RaIrPdSe6 (P-6m2)

RaIrPdSe6 was derived from RaIrPtO6 (P312; itself a constructed crystal) by replacing O by Se, then replacing Pt by Pd.

How was it computed?
r2SCAN: meta-GGA DFT (VASP), gave the structure
HSE06: hybrid DFT (VASP), at the r2SCAN geometry
PBEsol: plane-wave DFT (VASP), relaxed for itself
PET-MAD-S 1.6: machine-learned potential, relaxed for itself

Computing times, on virtual CPUs of a shared Intel Xeon server
Method | k-points | One run
r2SCAN (VASP) | 6×6×4 | 5.2 min on 2 CPUs
PBEsol (VASP) | 6×6×4 | 2.4 min on 1 CPU
SCAN (VASP) | 6×6×4 | 5.7 min on 2 CPUs
rMS-RPBEl (VASP) | 6×6×4 | 3.1 min on 4 CPUs
HSE06 (VASP) | 8×8×6 | 62 min on 16 CPUs
PET-MAD-S 1.6 | n/a | under 1 s on 1 CPU
One run is the wall time to compute the 9-atom cell from scratch, at fixed geometry with those k-points, plus any analysis of its bands, orbitals and charges, which differs between methods. HSE06 (VASP) takes its exact exchange from every second k-point along each axis.

An atom moved by 0.8 Å as the cell relaxed, so its bonds may not be those that it was built with. The cell's proportions changed by 24% as it relaxed. HSE06 tends to make a metal's bands too wide and its moments too large, so a GGA is often nearer to measurement. The density of states is a broadened average over interpolated bands, and can be 20% or more from the value at the Fermi level itself. A review of the runs doubts the formation energy, volume per atom and density of states from r2SCAN (VASP), SCAN (VASP), rMS-RPBEl (VASP), HSE06 (VASP) and PET-MAD-S 1.6, as the cell's symmetry or starting geometry may have kept it from a lower structure.

Where are the atoms?
data_RaIrPdSe6
_symmetry_space_group_name_H-M 'P-6m2'
_symmetry_Int_Tables_number 187
_cell_length_a 6.624
_cell_length_b 6.624
_cell_length_c 6.597
_cell_angle_alpha 90
_cell_angle_beta 90
_cell_angle_gamma 120
loop_
_atom_site_label
_atom_site_fract_x
_atom_site_fract_y
_atom_site_fract_z
Se1 0.5028 0.0056 0.2578
Ir1 0.6667 0.3333 0.5
Pd1 0.3333 0.6667 0.5
Ra1 0 0 0

What does the calculation predict?
Property | r2SCAN | HSE06 | PBEsol | PET-MAD-S 1.6
Formation energy (eV/atom) | −0.487 | n/a | −0.419 | n/a
Volume per atom (Å³) | 27.85 | n/a | 26.50 | 27.09
Density of states at E_F (states/eV per atom) | 0.50 | 0.32 | 0.56 | n/a

It has no band gap in r2SCAN, and the states at the Fermi level are mainly Se p and Ir d. It has none in HSE06 either.

What is known of its stability?
At 0 K, PET-MAD-S 1.6 finds it unstable, with imaginary vibration at the zone centre (down to 49i cm⁻¹).